Relaxed structures from a DFT study of interstitial F in amorphous Ga2O3

They can include metastable forms and reference structures, such as a clean host or a free molecule. Learned potentials proposed many of the starting structures, and made any amorphous part.

A periodic cell (FGa72O108, charge -1), relaxed in r2SCAN:
181
Lattice="12.8044 0 0 0 12.8044 0 0 0 12.8044" pbc="T T T"
O 0.149 11.801 0.044
O 8.515 9.356 0.057
Ga 8.035 1.954 0.226
O 10.283 12.125 0.167
O 6.277 1.324 0.281
O 11.576 2.044 0.316
Ga 2.898 7.648 0.256
O 5.355 11.122 0.422
Ga 1.87 12.681 0.464
O 11.79 8.842 0.665
Ga 8.747 11.149 0.746
Ga 11.697 0.275 0.823
O 3.681 2.517 0.806
O 4.333 6.402 0.775
Ga 9.945 8.622 1.045
Ga 7.217 5.044 1.147
O 4.01 8.949 1.055
Ga 12.599 7.256 1.197
O 2.452 11.022 1.24
O 1.574 7.466 1.477
Ga 5.326 2.301 1.591
O 0.928 3.415 1.724
O 6.803 6.74 1.769
O 8.618 1.719 1.963
O 5.82 4.081 1.967
Ga 5.091 7.672 1.959
O 7.464 11.818 2.02
O 1.964 0.765 2.096
O 9.736 10.219 2.12
Ga 5.94 10.801 2.155
O 11.71 6.055 2.345
F 10.977 3.657 2.447
O 8.672 4.75 2.367
Ga 2.395 2.543 2.513
O 12.101 0.26 2.638
O 6.317 9.066 2.628
O 9.444 7.665 2.682
Ga 0.038 4.607 2.776
Ga 2.954 10.593 2.902
O 5.726 1.233 3.033
Ga 9.998 5.914 3.003
Ga 7.644 7.821 2.96
Ga 9.247 3.094 3.074
Ga 7.62 0.559 3.197
Ga 4.678 4.887 3.227
O 12.789 8.493 3.346
O 4.591 11.414 3.279
O 3.444 3.644 3.44
Ga 1.62 7.675 3.401
O 1.397 5.831 3.46
O 4.613 6.744 3.591
Ga 0.956 0.297 3.678
O 3.02 8.901 3.67
Ga 9.537 10.732 3.829
O 9.356 12.573 3.773
Ga 10.958 0.589 4.063
O 1.796 11.464 4.089
O 1.881 1.726 4.419
O 7.825 2.381 4.353
O 0.13 3.826 4.426
Ga 4.99 0.019 4.478
O 10.364 2.296 4.498
O 9.995 5.171 4.694
O 7.424 7.238 4.715
O 6.805 12.491 4.712
O 5.782 4.447 4.765
Ga 12.203 9.265 4.826
O 8.221 10.143 5.032
O 10.958 10.638 4.999
O 12.403 0.234 5.147
Ga 3.935 8.038 5.115
Ga 6.159 2.704 5.265
Ga 1.182 5.542 5.252
O 2.045 7.264 5.55
O 5.519 9.257 5.501
O 4.8 1.522 5.59
Ga 11.512 3.786 5.587
Ga 6.279 5.986 5.566
Ga 7.263 8.755 5.794
Ga 2.124 10.923 5.83
Ga 8.903 2.136 5.926
O 10.9 8.317 5.899
Ga 1.597 2.677 5.958
O 0.735 9.616 6.028
O 12.341 5.57 6.126
Ga 7.75 11.74 6.101
O 3.938 11.93 6.076
O 2.207 4.456 6.311
Ga 9.147 5.184 6.326
O 4.845 6.833 6.324
O 8.945 0.386 6.462
O 3.198 9.454 6.492
O 9.915 3.523 6.685
O 7.253 2.708 6.829
O 12.675 2.786 6.768
O 7.489 5.63 6.908
Ga 11.545 6.964 6.932
Ga 10.452 9.873 6.876
Ga 4.867 10.299 6.911
Ga 12.399 12.478 6.872
O 1.376 12.036 7.142
Ga 3.997 0.705 7.219
Ga 1.647 8.378 7.222
O 6.316 11.41 7.318
O 2.615 1.935 7.388
O 7.753 8.319 7.51
O 8.938 10.908 7.469
O 10.09 6.103 7.646
O 11.734 10.963 7.653
O 11.212 0.73 7.859
Ga 2.538 5.207 7.981
O 12.803 7.707 8.015
Ga 4.647 7.333 8.091
O 2.832 7.014 8.202
Ga 9.562 12.66 8.216
O 5.44 0.975 8.371
Ga 12.016 2.32 8.432
Ga 6.913 2.086 8.52
O 3.941 4.08 8.458
O 5.05 9.067 8.475
Ga 7.652 6.698 8.616
O 10.353 9.153 8.7
O 1.85 9.475 8.903
Ga 8.482 9.48 8.916
Ga 1.787 11.336 8.851
O 3.293 12.388 8.918
O 7.988 0.596 9.018
Ga 2.347 2.731 9.1
O 5.8 6.278 9.1
Ga 6.512 12.184 9.061
Ga 10.241 5.043 9.209
O 0.741 1.749 9.337
O 10.778 3.313 9.32
O 1.448 4.432 9.259
O 8.438 5.243 9.489
Ga 11.472 10.652 9.493
Ga 5.272 4.491 9.58
Ga 12.285 7.788 9.811
O 7.077 10.477 9.758
O 9.95 11.679 9.849
O 6.702 3.35 9.853
O 0.347 11.739 9.939
O 8.22 7.927 9.98
O 11.185 6.332 10.158
Ga 5.603 9.429 10.278
Ga 2.418 8.535 10.444
Ga 3.831 0.338 10.512
O 3.463 2.18 10.529
O 1.04 7.065 10.472
Ga 0.249 0.613 10.73
O 11.278 0.991 10.716
O 12.053 9.409 10.749
O 5.573 12.575 10.653
O 3.93 9.907 10.845
Ga 0.835 5.242 10.99
Ga 7.907 4.446 11.11
Ga 9.664 0.011 11.309
O 4.747 4.695 11.337
O 3.466 7.234 11.305
Ga 10.794 2.74 11.367
O 12.394 3.801 11.37
O 9.076 1.774 11.567
O 9.788 4.394 11.58
O 6.068 8.216 11.593
Ga 7.937 7.8 11.825
Ga 5.17 6.511 11.875
Ga 3.53 3.437 12.008
Ga 10.769 5.904 11.964
O 7.104 5.98 12.021
O 3.119 12.268 11.953
O 1.936 4.267 12.14
O 1.778 9.255 12.108
O 8.005 12.105 12.089
O 1.198 1.322 12.166
Ga 6.246 12.436 12.34
Ga 0.082 9.968 12.385
O 12.467 6.081 12.583
Ga 3.633 10.467 12.626
O 9.581 7.087 12.707
Ga 0.474 2.971 12.78
O 7.498 3.662 12.75

A periodic cell (FGa72O108, charge -1), relaxed in HSE06:
181
Lattice="12.8044 0 0 0 12.8044 0 0 0 12.8044" pbc="T T T"
O 8.52 9.349 0.054
O 0.151 11.781 0.07
Ga 8.037 1.965 0.233
O 10.285 12.121 0.174
O 6.289 1.329 0.282
O 11.582 2.032 0.318
Ga 2.901 7.663 0.26
O 5.37 11.133 0.428
Ga 1.867 12.671 0.465
O 11.786 8.829 0.661
Ga 8.751 11.137 0.747
Ga 11.702 0.266 0.827
O 3.691 2.515 0.797
O 4.331 6.413 0.771
Ga 9.941 8.61 1.042
O 4.019 8.951 1.057
Ga 7.217 5.035 1.162
Ga 12.602 7.244 1.175
O 2.475 11.025 1.247
O 1.57 7.462 1.472
Ga 5.324 2.294 1.593
O 0.929 3.422 1.719
O 6.796 6.727 1.772
O 8.608 1.722 1.969
O 5.822 4.07 1.972
Ga 5.09 7.666 1.964
O 7.473 11.806 2.025
O 1.952 0.766 2.091
O 9.723 10.2 2.127
Ga 5.948 10.794 2.157
O 11.72 6.053 2.336
O 8.668 4.745 2.384
Ga 2.385 2.54 2.51
F 10.964 3.67 2.45
O 12.099 0.26 2.643
O 6.326 9.056 2.615
O 9.435 7.639 2.662
Ga 0.052 4.617 2.776
Ga 2.963 10.598 2.912
O 5.729 1.211 3.019
Ga 10.011 5.899 2.998
Ga 7.643 7.805 2.953
Ga 9.242 3.087 3.079
Ga 7.621 0.551 3.193
Ga 4.682 4.879 3.232
O 4.603 11.406 3.285
O 3.455 3.63 3.418
Ga 1.613 7.683 3.392
O 12.792 8.501 3.363
O 1.399 5.841 3.469
O 4.61 6.734 3.586
Ga 0.951 0.295 3.678
O 3.017 8.899 3.667
Ga 9.535 10.732 3.831
O 9.362 12.57 3.773
Ga 10.958 0.592 4.063
O 1.813 11.475 4.098
O 1.853 1.74 4.41
O 7.819 2.385 4.361
O 0.121 3.848 4.425
Ga 5.007 0.018 4.474
O 10.356 2.292 4.491
O 10.009 5.188 4.699
O 7.412 7.247 4.709
O 6.815 12.494 4.713
O 5.778 4.448 4.775
Ga 12.204 9.265 4.842
O 8.219 10.149 5.037
O 10.948 10.623 5.003
O 12.396 0.217 5.147
Ga 3.924 8.04 5.118
Ga 6.165 2.71 5.282
Ga 1.182 5.555 5.258
O 5.512 9.258 5.505
O 4.811 1.518 5.584
Ga 11.511 3.807 5.586
Ga 6.279 5.992 5.563
O 2.049 7.271 5.556
Ga 7.255 8.762 5.787
Ga 2.124 10.926 5.838
Ga 8.9 2.138 5.922
O 10.911 8.322 5.921
Ga 1.59 2.683 5.956
O 0.741 9.618 6.035
O 12.347 5.582 6.133
Ga 7.752 11.746 6.106
O 3.941 11.934 6.085
O 2.196 4.458 6.312
Ga 9.157 5.193 6.325
O 4.85 6.844 6.316
O 8.94 0.395 6.469
O 3.198 9.459 6.492
O 9.913 3.528 6.667
O 7.253 2.709 6.838
O 12.669 2.792 6.758
O 7.5 5.642 6.892
Ga 11.551 6.967 6.947
Ga 10.444 9.879 6.881
Ga 4.868 10.302 6.91
Ga 12.395 12.47 6.873
O 1.368 12.027 7.15
Ga 4 0.708 7.214
Ga 1.651 8.38 7.228
O 6.315 11.412 7.318
O 2.617 1.937 7.381
O 7.742 8.322 7.502
O 8.936 10.92 7.468
O 10.103 6.093 7.646
O 11.727 10.963 7.657
O 11.213 0.727 7.858
Ga 2.541 5.2 7.982
O 0 7.716 8.025
Ga 4.644 7.338 8.081
O 2.836 7.004 8.189
Ga 9.56 12.665 8.219
O 5.438 0.974 8.368
Ga 12.012 2.321 8.418
Ga 6.907 2.087 8.525
O 3.942 4.08 8.461
O 5.039 9.068 8.476
Ga 7.644 6.7 8.609
O 10.328 9.172 8.701
O 1.864 9.474 8.913
Ga 8.464 9.48 8.905
Ga 1.782 11.335 8.859
O 3.278 12.394 8.93
O 7.98 0.598 9.013
Ga 2.346 2.723 9.096
O 5.796 6.276 9.077
Ga 6.51 12.187 9.06
Ga 10.238 5.042 9.214
O 0.734 1.752 9.325
O 10.789 3.32 9.31
O 1.457 4.423 9.259
O 8.437 5.253 9.484
Ga 11.456 10.645 9.492
Ga 5.27 4.499 9.578
O 7.063 10.476 9.748
O 6.702 3.364 9.844
Ga 12.309 7.776 9.823
O 0.343 11.739 9.943
O 9.956 11.697 9.851
O 8.204 7.93 9.969
O 11.185 6.337 10.15
Ga 5.596 9.426 10.276
Ga 3.83 0.334 10.518
O 3.455 2.175 10.527
O 1.053 7.046 10.476
Ga 2.422 8.545 10.459
Ga 0.243 0.619 10.713
O 11.277 0.995 10.723
O 12.062 9.404 10.739
O 5.576 12.585 10.654
O 3.934 9.909 10.864
Ga 0.839 5.225 10.989
Ga 7.905 4.462 11.108
Ga 9.669 0.009 11.322
O 4.737 4.701 11.329
O 3.47 7.25 11.312
Ga 10.796 2.738 11.367
O 12.393 3.794 11.376
O 9.085 1.769 11.586
O 9.79 4.397 11.553
O 6.069 8.212 11.581
Ga 7.935 7.8 11.812
Ga 10.765 5.907 11.948
Ga 5.168 6.514 11.88
Ga 3.532 3.431 12.003
O 7.097 5.983 12.014
O 3.13 12.274 11.966
O 1.933 4.245 12.132
O 1.767 9.245 12.115
O 8.012 12.096 12.094
O 1.184 1.302 12.162
Ga 6.258 12.443 12.338
Ga 0.076 9.96 12.386
O 12.458 6.078 12.567
Ga 3.656 10.48 12.64
O 9.579 7.087 12.687
Ga 0.472 2.955 12.78
O 7.518 3.676 12.752
